Relaxed structures from a DFT study of interstitial H in amorphous In-Sn-Zn oxide (In:Sn:Zn = 3:1:2)

They can include metastable forms and reference structures, such as a clean host or a free molecule. Learned potentials proposed many of the starting structures, and made any amorphous part.

A periodic cell (HIn30O85Sn10Zn20, charge +1), relaxed in r2SCAN:
146
Lattice="12.2497 0 0 0 12.2497 0 0 0 12.2497" pbc="T T T"
In 2.161 6.257 0.089
O 2.052 8.526 0.142
O 9.268 5.925 0.349
In 11.31 6.351 0.281
O 5.32 8.687 0.296
O 10.273 11.171 0.281
In 7.503 0.01 0.73
In 5.247 6.44 0.729
O 9.011 1.459 0.786
In 9.473 3.584 0.812
O 5.424 4.186 0.853
O 2.548 11.529 0.931
O 8.185 8.675 0.952
Sn 10.06 9.341 1.115
O 5.546 11.506 1.37
O 4.048 1.551 1.454
O 1.494 2.589 1.451
In 3.494 3.549 1.464
O 0.557 5.495 1.531
In 10.784 0.716 1.641
O 3.466 6.002 1.707
O 11.193 2.856 1.838
O 10.815 7.636 1.903
Zn 5.397 9.677 1.947
In 1.924 9.755 1.867
Zn 8.473 6.783 1.953
O 0.202 11.817 2.237
O 6.53 6.321 2.338
In 1.886 0.795 2.441
Zn 6.654 4.257 2.409
O 8.566 4.297 2.514
Sn 0.471 3.895 2.788
O 3.697 9.387 2.896
O 7.479 12.193 2.921
O 9.851 10.131 2.982
In 5.298 0.603 3.058
O 5.937 2.638 3.33
O 2.583 4.08 3.375
O 0.562 9.302 3.42
Zn 11.716 7.578 3.555
O 6.4 9.174 3.666
Zn 8.01 10.367 3.729
In 3.133 6.059 3.753
O 10.373 0.595 3.868
O 3.298 1.012 3.939
O 8.763 6.894 3.945
O 0.757 2.256 4.004
In 11.549 10.998 4.025
O 1.259 6.726 4.22
In 6.65 7.085 4.299
Zn 8.478 0.701 4.435
O 11.434 4.482 4.355
In 9.203 4.805 4.44
O 4.52 7.272 4.704
O 5.03 11.436 4.733
Sn 4.608 9.38 4.761
O 6.851 4.943 4.88
Zn 1.647 8.495 4.921
In 11.181 2.205 5.001
O 0.85 11.944 5.024
In 2.492 2.573 5.239
O 9.178 2.777 5.239
Sn 6.114 3.098 5.231
Zn 2.939 11.821 5.216
O 11.201 7.457 5.425
O 2.793 9.885 5.511
O 8.231 11.108 5.562
O 6.927 1.27 5.723
Zn 0.263 5.71 5.69
O 4.303 3.428 5.857
Zn 9.237 7.511 5.921
O 1.849 4.424 6.125
O 7.232 7.675 6.366
O 9.103 5.559 6.451
O 11.389 10.684 6.511
In 6.257 11.548 6.478
O 2.459 0.86 6.675
O 5.046 9.624 6.779
O 12.196 2.084 6.878
O 1.539 7.949 6.864
In 11.835 8.7 6.993
Sn 0.642 12.12 7.006
Zn 3.592 4.855 7.08
In 7.027 5.657 7.063
In 8.415 2.151 7.158
O 6.768 3.509 7.152
O 9.873 0.704 7.376
In 9.364 10.869 7.423
Zn 2.986 9.397 7.538
O 9.762 8.629 7.614
O 5.014 5.959 7.686
Zn 1.055 3.851 7.803
O 12.12 5.522 7.783
Zn 10.182 5.197 7.923
Zn 6.461 8.796 7.869
O 5.213 0.313 8.129
O 7.34 10.67 8.17
O 1.943 10.989 8.177
O 3.49 2.485 8.413
In 5.565 2.499 8.528
O 9.702 3.345 8.5
Sn 11.115 1.907 8.633
In 3.204 0.35 8.744
In 1.498 6.873 8.73
O 2.487 5.054 8.807
O 12.209 0.264 8.927
O 7.383 1.511 9.011
O 7.357 5.541 9.117
O 12.147 8.362 9.093
O 2.725 8.48 9.294
O 10.101 10.475 9.526
O 0.304 3.16 9.574
Sn 10.223 8.419 9.642
In 5.358 6.111 9.734
O 10.178 6.172 9.714
O 5.817 8.452 9.74
H 1.011 10.76 9.735
In 6.472 11.822 9.767
Zn 11.787 4.991 9.973
In 3.067 3.47 10.129
Zn 8.579 2.402 10.217
O 5.178 3.861 10.156
O 10.069 1.223 10.251
O 8.468 7.96 10.33
O 4.43 11.06 10.492
O 0.668 10.702 10.674
Sn 11.035 11.782 10.695
O 2.825 1.163 10.754
Sn 8.421 5.82 10.752
In 3.956 8.95 10.849
O 0.613 6.458 10.928
Zn 0.689 8.699 10.977
O 3.947 6.646 11.215
O 8.087 3.811 11.387
Sn 7.053 8.773 11.45
O 7.399 10.783 11.373
O 6.227 1.125 11.535
O 6.719 6.581 11.536
O 10.987 8.485 11.646
Zn 1.568 12.199 11.649
Zn 6.18 3.105 11.686
O 11.109 4.243 11.707
O 12.123 0.851 11.93
In 0.407 2.895 11.919
O 2.31 4.119 11.878
In 4.328 0.188 12.133

A periodic cell (HIn30O85Sn10Zn20, charge +1), relaxed in HSE06:
146
Lattice="12.2497 0 0 0 12.2497 0 0 0 12.2497" pbc="T T T"
In 2.171 6.253 0.069
O 2.07 8.521 0.128
In 11.316 6.353 0.295
O 5.342 8.669 0.301
O 10.328 11.162 0.279
O 9.281 5.918 0.358
In 7.492 0.02 0.744
In 5.256 6.428 0.73
O 9.015 1.448 0.788
In 9.473 3.581 0.82
O 5.404 4.178 0.884
O 8.204 8.677 0.95
O 2.537 11.525 0.898
Sn 10.07 9.343 1.105
O 4.01 1.548 1.441
O 1.478 2.608 1.436
O 5.539 11.523 1.391
In 3.475 3.549 1.455
O 0.559 5.494 1.53
In 10.791 0.73 1.628
O 3.461 6.029 1.687
O 11.184 2.858 1.839
In 1.973 9.743 1.841
O 10.828 7.652 1.895
Zn 5.417 9.679 1.946
Zn 8.464 6.786 1.954
O 0.21 11.876 2.229
O 6.523 6.313 2.345
In 1.911 0.809 2.381
Zn 6.645 4.247 2.44
O 8.559 4.268 2.519
Sn 0.46 3.896 2.775
O 3.718 9.418 2.898
O 7.483 12.181 2.918
O 9.875 10.128 2.971
In 5.283 0.594 3.068
O 5.947 2.599 3.349
O 2.564 4.107 3.346
O 0.598 9.324 3.378
Zn 11.729 7.609 3.552
In 3.122 6.08 3.722
O 6.408 9.166 3.679
Zn 8.025 10.371 3.742
O 10.376 0.594 3.858
O 3.271 0.997 3.918
O 8.744 6.865 3.948
O 0.75 2.271 3.991
In 11.572 11.018 3.966
O 1.269 6.744 4.237
O 11.425 4.483 4.336
In 6.639 7.069 4.305
Zn 8.476 0.697 4.436
In 9.188 4.786 4.44
O 4.513 7.284 4.669
O 5.034 11.45 4.739
Sn 4.626 9.393 4.758
O 6.845 4.912 4.881
Zn 1.643 8.521 4.924
In 11.179 2.205 4.973
O 0.833 11.892 5.047
In 2.478 2.579 5.205
O 9.186 2.764 5.249
Sn 6.102 3.081 5.241
Zn 2.907 11.821 5.207
O 11.192 7.496 5.418
O 2.822 9.883 5.512
O 8.223 11.109 5.581
O 6.923 1.273 5.743
Zn 0.261 5.705 5.677
O 4.284 3.448 5.776
Zn 9.23 7.487 5.922
O 1.821 4.382 6.139
O 9.091 5.538 6.448
O 7.219 7.635 6.369
In 6.256 11.552 6.487
O 11.374 10.694 6.582
O 2.419 0.897 6.654
O 5.077 9.636 6.758
O 12.134 2.004 6.856
O 1.508 7.995 6.873
In 11.801 8.71 7.005
Sn 0.607 12.126 7.009
Zn 3.595 4.769 7.117
In 7.023 5.632 7.072
In 8.406 2.148 7.161
O 6.75 3.49 7.16
O 9.818 0.689 7.437
In 9.352 10.868 7.447
Zn 2.957 9.424 7.541
O 9.744 8.624 7.641
O 5.019 5.897 7.716
Zn 1.024 3.881 7.818
O 12.103 5.547 7.769
Zn 10.167 5.193 7.931
Zn 6.468 8.799 7.861
O 5.205 0.319 8.156
O 7.329 10.679 8.183
O 1.956 11.043 8.162
O 3.54 2.565 8.378
O 9.695 3.33 8.493
Sn 11.093 1.89 8.63
In 5.601 2.496 8.581
In 3.186 0.436 8.661
In 1.493 6.896 8.711
O 2.452 5.072 8.819
O 12.196 0.265 8.934
O 7.381 1.499 9.038
O 7.376 5.548 9.128
O 12.132 8.347 9.096
O 2.73 8.482 9.297
O 0.27 3.162 9.547
O 10.102 10.469 9.551
In 5.389 6.117 9.741
O 10.169 6.165 9.725
O 5.84 8.432 9.748
Sn 10.221 8.423 9.658
H 1.006 10.771 9.716
In 6.458 11.799 9.786
Zn 11.784 5.003 9.987
In 3.093 3.502 10.115
Zn 8.592 2.392 10.227
O 5.19 3.858 10.183
O 10.089 1.225 10.272
O 8.484 7.955 10.365
O 0.67 10.703 10.649
O 4.493 11.012 10.561
O 2.87 1.154 10.689
Sn 11.049 11.784 10.694
Sn 8.43 5.819 10.768
In 3.98 8.931 10.843
O 0.61 6.461 10.946
Zn 0.691 8.702 10.976
O 3.967 6.634 11.21
O 8.099 3.81 11.397
O 7.405 10.78 11.397
O 6.731 6.57 11.547
Sn 7.063 8.774 11.46
O 6.226 1.126 11.563
O 10.992 8.484 11.648
Zn 1.595 12.204 11.587
Zn 6.189 3.111 11.717
O 11.118 4.241 11.721
O 12.155 0.859 11.905
In 0.401 2.896 11.905
O 2.31 4.108 11.858
In 4.337 0.178 12.133

A periodic cell (HIn30O85Sn10Zn20, charge +1), relaxed in r2SCAN:
146
Lattice="12.2497 0 0 0 12.2497 0 0 0 12.2497" pbc="T T T"
In 2.137 6.265 0.104
O 2.062 8.522 0.167
O 9.236 5.904 0.348
In 11.281 6.334 0.309
O 5.34 8.655 0.323
O 10.053 11.19 0.375
In 5.239 6.424 0.736
In 7.541 12.232 0.722
O 8.998 1.486 0.779
In 9.458 3.587 0.84
O 5.429 4.179 0.848
O 8.14 8.637 0.961
O 2.556 11.569 0.987
Sn 10 9.322 1.163
O 5.567 11.523 1.365
O 4.068 1.579 1.475
O 1.476 2.608 1.476
In 3.486 3.562 1.472
O 0.55 5.516 1.561
In 10.773 0.751 1.677
O 3.46 5.984 1.702
O 11.139 2.878 1.949
O 10.765 7.607 1.93
Zn 5.464 9.695 1.928
In 1.918 9.786 1.873
Zn 8.457 6.728 1.981
O 0.185 11.823 2.266
Zn 6.631 4.248 2.427
O 6.502 6.308 2.363
In 1.867 0.814 2.469
O 8.545 4.341 2.527
Sn 0.456 3.898 2.813
O 3.736 9.376 2.821
O 7.495 12.19 2.932
In 5.31 0.617 3.054
O 9.845 10.069 3.05
O 5.955 2.636 3.369
O 2.587 4.077 3.393
O 0.551 9.293 3.408
Zn 11.713 7.567 3.553
O 6.429 9.167 3.658
In 3.129 6.051 3.758
Zn 8.021 10.376 3.766
O 10.371 0.583 3.899
O 3.301 1.038 3.956
O 0.76 2.262 4.041
O 8.754 6.875 3.98
In 11.54 10.986 4.034
O 1.26 6.729 4.23
In 6.645 7.071 4.324
O 11.433 4.498 4.378
Zn 8.477 0.713 4.455
In 9.208 4.784 4.463
O 4.511 7.282 4.693
Sn 4.621 9.388 4.671
O 5.044 11.44 4.734
O 6.827 4.936 4.918
Zn 1.627 8.482 4.917
In 11.19 2.179 5.057
O 0.822 11.947 5.056
Zn 2.96 11.851 5.215
In 2.481 2.574 5.29
O 9.17 2.761 5.252
Sn 6.117 3.081 5.274
O 11.217 7.435 5.431
O 2.789 9.901 5.369
O 8.237 11.103 5.596
Zn 0.252 5.685 5.675
O 6.936 1.256 5.76
Zn 9.238 7.488 5.936
O 4.312 3.364 5.95
O 1.901 4.488 6.108
O 7.232 7.659 6.386
O 9.111 5.534 6.475
O 11.413 10.599 6.538
In 6.259 11.544 6.492
O 2.433 0.816 6.718
O 5.039 9.566 6.727
O 12.183 2.364 6.915
O 1.626 7.987 6.932
In 11.837 8.623 7.019
Sn 0.715 11.922 7.044
Zn 3.594 4.912 7.063
In 7.03 5.64 7.077
In 8.45 2.132 7.193
O 6.788 3.489 7.187
O 9.962 0.694 7.315
Zn 3.136 9.358 7.307
In 9.377 10.858 7.448
O 9.755 8.6 7.621
O 5.01 5.996 7.688
Zn 1.021 3.889 7.771
O 12.111 5.572 7.764
Zn 10.19 5.137 7.941
Zn 6.462 8.775 7.878
O 2.105 10.831 8.113
O 5.189 0.276 8.153
O 7.322 10.643 8.174
O 3.474 2.426 8.46
In 5.553 2.468 8.533
Sn 11.199 1.855 8.626
O 9.739 3.293 8.56
In 3.169 0.304 8.819
O 2.484 5.088 8.81
In 1.407 6.851 8.784
O 0.123 0.256 8.876
O 7.396 1.482 9.018
O 7.335 5.509 9.124
O 12.127 8.361 9.125
H 2.072 9.472 9.202
O 2.554 8.635 9.442
O 10.06 10.458 9.547
O 0.332 3.17 9.634
In 5.342 6.088 9.745
O 10.167 6.136 9.727
Sn 10.192 8.408 9.651
O 5.751 8.452 9.746
In 6.457 11.809 9.778
Zn 11.743 4.947 10.031
In 3.029 3.471 10.121
O 10.101 1.116 10.184
Zn 8.639 2.348 10.232
O 5.152 3.855 10.156
O 8.419 7.919 10.279
O 4.38 11.053 10.526
O 2.759 1.136 10.811
Sn 8.403 5.78 10.751
Sn 10.999 11.701 10.82
O 0.587 6.453 10.94
In 3.948 8.971 10.969
Zn 0.577 8.78 11.108
O 0.436 10.68 11.07
O 3.902 6.699 11.186
O 8.091 3.773 11.375
Sn 7.045 8.741 11.437
O 7.362 10.748 11.365
O 6.215 1.104 11.525
O 6.691 6.551 11.525
Zn 6.179 3.087 11.675
O 10.883 8.436 11.678
Zn 1.493 12.139 11.672
O 11.113 4.223 11.775
In 0.433 2.874 11.914
O 2.319 4.13 11.888
O 12.049 0.892 12.019
In 4.3 0.209 12.156

A periodic cell (HIn30O85Sn10Zn20, charge +1), relaxed in HSE06:
146
Lattice="12.2497 0 0 0 12.2497 0 0 0 12.2497" pbc="T T T"
In 2.144 6.261 0.084
O 2.073 8.518 0.157
In 11.286 6.334 0.322
O 5.362 8.635 0.331
O 9.249 5.896 0.356
O 10.099 11.173 0.389
In 5.248 6.409 0.739
In 7.525 12.248 0.739
O 9.008 1.472 0.775
In 9.457 3.583 0.848
O 5.41 4.166 0.881
O 2.539 11.556 0.938
O 8.152 8.634 0.966
Sn 10.001 9.314 1.164
O 5.557 11.543 1.388
O 4.011 1.57 1.465
O 1.449 2.63 1.452
In 3.463 3.564 1.454
O 0.553 5.515 1.557
In 10.787 0.772 1.669
O 3.455 6.008 1.681
O 10.776 7.617 1.925
Zn 5.48 9.698 1.926
In 1.962 9.775 1.85
O 11.12 2.882 1.965
Zn 8.443 6.714 1.985
O 0.2 11.884 2.262
In 1.901 0.83 2.391
O 6.49 6.296 2.374
Zn 6.619 4.234 2.463
O 8.536 4.322 2.528
Sn 0.441 3.9 2.796
O 3.754 9.416 2.825
O 7.499 12.179 2.932
O 9.865 10.064 3.047
In 5.291 0.607 3.067
O 5.968 2.593 3.389
O 2.569 4.101 3.355
O 0.58 9.32 3.371
Zn 11.724 7.597 3.549
In 3.114 6.068 3.726
O 6.432 9.162 3.675
Zn 8.033 10.377 3.783
O 10.376 0.589 3.895
O 3.27 1.018 3.933
O 0.752 2.281 4.03
O 8.73 6.848 3.984
In 11.557 11.01 3.975
O 1.268 6.753 4.234
In 6.63 7.056 4.331
O 11.423 4.512 4.35
Zn 8.478 0.713 4.454
In 9.194 4.77 4.461
O 4.498 7.294 4.656
Sn 4.634 9.401 4.67
O 5.048 11.452 4.75
O 6.818 4.906 4.923
Zn 1.618 8.508 4.922
In 11.188 2.193 5.036
O 0.79 11.902 5.089
In 2.466 2.586 5.25
Zn 2.917 11.855 5.202
O 9.17 2.754 5.258
Sn 6.11 3.061 5.286
O 11.205 7.465 5.422
O 2.809 9.905 5.364
O 8.231 11.099 5.62
Zn 0.251 5.686 5.653
O 6.94 1.256 5.783
O 4.294 3.379 5.865
Zn 9.227 7.464 5.939
O 1.889 4.471 6.104
O 7.216 7.622 6.387
O 9.098 5.513 6.473
In 6.261 11.551 6.504
O 11.407 10.584 6.627
O 2.382 0.848 6.7
O 5.049 9.565 6.715
O 12.109 2.421 6.905
O 1.599 8.022 6.94
In 11.803 8.605 7.036
Zn 3.595 4.843 7.086
In 7.025 5.614 7.086
Sn 0.705 11.879 7.059
In 8.449 2.127 7.198
O 6.773 3.468 7.197
O 9.935 0.684 7.349
Zn 3.137 9.374 7.301
In 9.371 10.858 7.472
O 12.092 5.605 7.747
O 5.015 5.939 7.716
O 9.735 8.588 7.651
Zn 0.972 3.912 7.752
Zn 10.176 5.13 7.948
Zn 6.468 8.776 7.87
O 2.143 10.866 8.108
O 5.187 0.282 8.183
O 7.311 10.65 8.184
O 3.532 2.503 8.425
Sn 11.19 1.85 8.612
In 5.599 2.464 8.597
O 9.726 3.277 8.567
In 3.152 0.395 8.729
O 0.155 0.296 8.846
O 2.447 5.103 8.808
In 1.394 6.865 8.768
O 7.404 1.465 9.043
O 7.353 5.522 9.133
O 12.112 8.343 9.134
H 2.099 9.472 9.215
O 2.566 8.633 9.445
O 0.308 3.177 9.626
O 10.054 10.454 9.571
O 10.159 6.124 9.739
Sn 10.19 8.412 9.67
In 5.374 6.097 9.752
O 5.779 8.431 9.758
In 6.44 11.779 9.801
In 3.05 3.512 10.094
Zn 11.739 4.954 10.051
O 10.133 1.108 10.188
Zn 8.663 2.338 10.237
O 5.165 3.858 10.181
O 8.438 7.913 10.326
O 4.455 10.998 10.597
O 2.804 1.114 10.741
Sn 8.412 5.776 10.766
Sn 10.99 11.694 10.842
O 0.585 6.453 10.954
In 3.974 8.948 10.968
O 0.429 10.687 11.016
Zn 0.577 8.788 11.112
O 3.922 6.689 11.184
O 8.105 3.77 11.383
O 7.375 10.746 11.394
O 6.702 6.536 11.538
Sn 7.056 8.741 11.452
O 6.211 1.105 11.552
Zn 1.51 12.134 11.591
Zn 6.189 3.096 11.703
O 10.888 8.438 11.686
O 11.121 4.218 11.798
In 0.43 2.871 11.882
O 2.325 4.118 11.864
O 12.072 0.893 12.003
In 4.304 0.196 12.15

A periodic cell (HIn30O85Sn10Zn20, charge +1), relaxed in r2SCAN:
146
Lattice="12.2497 0 0 0 12.2497 0 0 0 12.2497" pbc="T T T"
In 2.096 6.218 0.154
In 11.347 6.446 0.212
O 2.274 8.354 0.238
O 9.344 5.86 0.297
O 5.334 8.499 0.28
O 9.893 11.187 0.399
In 5.292 6.27 0.669
In 7.504 12.162 0.721
O 8.909 1.498 0.79
In 9.539 3.577 0.801
O 5.465 4.079 0.786
O 8.089 8.589 0.951
Sn 9.955 9.275 1.147
O 2.521 11.52 1.215
O 5.525 11.397 1.347
O 4.236 1.566 1.43
O 1.46 2.502 1.49
In 3.511 3.463 1.512
O 0.542 5.549 1.585
In 10.632 0.755 1.722
O 3.509 5.857 1.663
Zn 8.479 6.638 1.933
O 10.761 7.577 1.916
In 1.996 9.6 1.872
Zn 5.429 9.554 1.902
O 11.027 2.839 2.197
O 12.247 11.783 2.193
O 6.504 6.234 2.327
Zn 6.662 4.163 2.38
O 8.566 4.374 2.459
In 1.641 0.714 2.705
Sn 0.46 3.879 2.755
O 3.761 9.169 2.878
O 7.445 12.152 2.925
In 5.295 0.567 3.03
O 9.784 10.016 3.036
O 5.923 2.625 3.379
O 2.61 4.071 3.408
O 0.57 9.248 3.382
Zn 11.752 7.503 3.508
In 3.146 6.095 3.679
O 6.404 9.117 3.659
Zn 7.977 10.315 3.766
O 10.302 0.51 3.938
O 3.317 1.05 3.92
O 8.742 6.868 3.933
O 0.765 2.278 4.043
In 11.495 10.906 3.994
O 1.282 6.706 4.248
In 6.645 7.032 4.271
O 11.456 4.513 4.377
In 9.218 4.804 4.41
Zn 8.411 0.613 4.497
Sn 4.629 9.32 4.731
O 5.026 11.4 4.733
In 11.083 2.259 4.848
O 4.532 7.199 4.757
O 0.952 11.881 4.815
O 6.839 4.922 4.889
Zn 1.63 8.489 4.93
In 2.543 2.621 5.219
O 9.07 2.767 5.197
Zn 3.042 11.832 5.221
Sn 6.139 3.071 5.268
O 11.178 7.476 5.366
O 2.822 9.875 5.422
O 8.143 11.057 5.598
Zn 0.286 5.679 5.708
O 6.871 1.213 5.797
Zn 9.234 7.516 5.885
O 4.373 3.23 6.127
O 1.927 4.422 6.155
O 7.255 7.668 6.349
O 9.178 5.547 6.422
O 11.388 10.709 6.36
In 6.157 11.541 6.543
O 2.436 0.91 6.634
O 12.076 1.953 6.696
O 5.03 9.57 6.774
Sn 0.61 12.162 6.782
O 1.538 8.012 6.894
In 11.788 8.709 6.903
Zn 3.625 5.018 6.973
In 7.115 5.62 7.003
In 8.419 2.123 7.167
O 6.806 3.488 7.172
O 9.825 0.628 7.409
Zn 3.072 9.358 7.424
In 9.305 10.834 7.425
O 5.108 5.965 7.624
O 9.752 8.675 7.614
O 12.162 5.558 7.719
Zn 1.21 3.943 7.908
Zn 10.251 5.176 7.91
Zn 6.474 8.758 7.855
O 1.984 10.947 8.007
O 7.247 10.684 8.193
O 4.957 0.298 8.331
In 5.392 2.465 8.391
O 9.77 3.291 8.465
Sn 11.172 1.81 8.554
O 3.274 2.665 8.693
O 2.538 5.313 8.704
O 0.257 0.336 8.775
In 2.756 0.64 8.784
In 1.335 6.976 8.848
O 7.316 1.53 8.983
O 7.518 5.542 9.031
O 12.114 8.524 9.003
O 2.639 8.65 9.335
O 0.302 3.136 9.492
Zn 1.142 10.002 9.526
O 10.037 10.527 9.541
In 5.568 6.156 9.64
O 10.266 6.144 9.726
O 5.753 8.362 9.719
Sn 10.242 8.496 9.708
In 6.521 11.921 9.78
H 3.952 10.945 9.912
O 5.386 3.88 10.038
Zn 8.639 2.407 10.117
Zn 11.724 4.841 10.083
O 10.1 1.16 10.17
In 3.334 4.12 10.175
O 8.433 7.934 10.211
Sn 8.499 5.784 10.714
O 4.447 10.754 10.719
O 2.618 0.782 10.907
O 0.629 6.284 10.883
Sn 10.868 11.73 10.914
In 3.842 8.617 11.001
O 3.945 6.339 11.1
O 0.309 10.669 11.066
O 8.156 3.776 11.334
O 7.335 10.719 11.326
Sn 7.044 8.713 11.406
O 6.166 1.018 11.511
O 6.769 6.5 11.484
Zn 6.251 3.004 11.617
O 10.778 8.441 11.691
In 0.63 2.713 11.758
O 11.261 4.063 11.842
O 2.355 4.031 11.921
Zn 1.332 11.972 12.003
O 11.954 0.873 12.071
In 4.224 0.143 12.207

A periodic cell (HIn30O85Sn10Zn20, charge +1), relaxed in HSE06:
146
Lattice="12.2497 0 0 0 12.2497 0 0 0 12.2497" pbc="T T T"
In 2.092 6.218 0.138
In 11.335 6.457 0.209
O 2.299 8.347 0.246
O 9.335 5.873 0.31
O 5.348 8.489 0.287
O 9.948 11.186 0.385
In 5.29 6.262 0.681
In 7.512 12.174 0.733
O 8.924 1.492 0.792
In 9.521 3.59 0.812
O 5.45 4.078 0.837
O 8.105 8.607 0.951
Sn 9.966 9.287 1.136
O 2.507 11.526 1.163
O 4.197 1.564 1.43
O 5.539 11.417 1.367
O 1.457 2.532 1.467
In 3.485 3.47 1.486
O 0.531 5.525 1.545
O 3.497 5.863 1.649
In 10.654 0.767 1.705
Zn 8.466 6.652 1.944
O 10.779 7.605 1.902
In 2.013 9.617 1.85
Zn 5.44 9.561 1.901
O 11.057 2.851 2.106
O 0.014 11.833 2.212
O 6.496 6.234 2.34
Zn 6.654 4.163 2.427
O 8.563 4.356 2.476
In 1.672 0.743 2.623
Sn 0.446 3.886 2.749
O 3.768 9.246 2.879
O 7.455 12.144 2.918
In 5.286 0.567 3.034
O 9.815 10.029 3.024
O 5.965 2.578 3.396
O 2.564 4.087 3.372
O 0.593 9.28 3.365
Zn 11.747 7.556 3.51
In 3.128 6.089 3.662
O 6.41 9.112 3.675
Zn 7.994 10.319 3.764
O 10.308 0.534 3.923
O 3.287 1.034 3.9
O 8.722 6.845 3.946
O 0.745 2.268 4.008
In 11.512 10.94 3.983
O 1.284 6.723 4.237
In 6.63 7.019 4.284
O 11.441 4.492 4.355
In 9.202 4.788 4.422
Zn 8.414 0.624 4.484
O 4.515 7.215 4.706
Sn 4.64 9.338 4.722
O 5.028 11.419 4.74
In 11.1 2.242 4.872
O 6.832 4.891 4.903
Zn 1.632 8.502 4.927
O 0.929 11.871 4.873
In 2.499 2.615 5.188
O 9.102 2.767 5.223
Zn 3.007 11.827 5.2
Sn 6.111 3.052 5.278
O 11.169 7.474 5.368
O 2.842 9.867 5.426
O 8.153 11.061 5.601
Zn 0.267 5.687 5.685
O 6.884 1.222 5.808
Zn 9.215 7.488 5.898
O 4.312 3.333 5.951
O 1.859 4.389 6.15
O 9.14 5.526 6.43
O 7.227 7.628 6.359
O 11.379 10.696 6.387
In 6.186 11.538 6.531
O 2.424 0.922 6.63
O 12.066 1.927 6.714
O 5.048 9.578 6.755
Sn 0.605 12.146 6.822
O 1.51 8.034 6.896
In 11.76 8.7 6.907
Zn 3.605 4.933 6.997
In 7.08 5.596 7.02
In 8.417 2.131 7.168
O 6.76 3.459 7.186
O 9.797 0.63 7.427
Zn 3.073 9.362 7.42
In 9.318 10.837 7.427
O 9.737 8.671 7.628
O 12.119 5.587 7.724
O 5.086 5.904 7.672
Zn 1.112 3.967 7.881
Zn 10.209 5.178 7.925
Zn 6.471 8.763 7.857
O 2.009 10.972 8.013
O 7.264 10.681 8.188
O 5.042 0.295 8.322
In 5.505 2.459 8.54
O 9.767 3.274 8.468
Sn 11.157 1.788 8.56
In 2.9 0.628 8.701
O 3.413 2.658 8.666
O 2.48 5.283 8.703
O 0.176 0.276 8.778
In 1.332 6.985 8.837
O 7.367 1.519 9.027
O 7.514 5.535 9.048
O 12.099 8.516 9
O 2.643 8.636 9.335
O 0.279 3.126 9.482
Zn 1.142 9.994 9.504
O 10.036 10.522 9.555
O 10.241 6.148 9.734
In 5.575 6.154 9.664
O 5.767 8.347 9.733
Sn 10.233 8.501 9.713
In 6.556 11.892 9.787
O 5.381 3.898 10.121
In 3.322 4.103 10.142
Zn 11.726 4.867 10.059
H 3.869 10.98 10.065
O 10.122 1.149 10.191
Zn 8.684 2.415 10.151
O 8.436 7.934 10.239
Sn 8.494 5.791 10.73
O 2.753 0.677 10.799
O 4.479 10.716 10.758
O 0.621 6.297 10.886
Sn 10.907 11.723 10.899
In 3.852 8.601 11.001
O 3.947 6.343 11.103
O 0.33 10.663 11.056
O 8.157 3.784 11.352
Sn 7.046 8.709 11.42
O 7.333 10.714 11.35
O 6.185 1.015 11.52
O 6.769 6.496 11.502
Zn 6.26 3.013 11.679
O 10.772 8.442 11.685
In 0.55 2.779 11.793
O 11.204 4.096 11.805
O 2.34 4.019 11.879
Zn 1.393 12.007 11.887
O 12.01 0.882 12.036
In 4.263 0.131 12.216
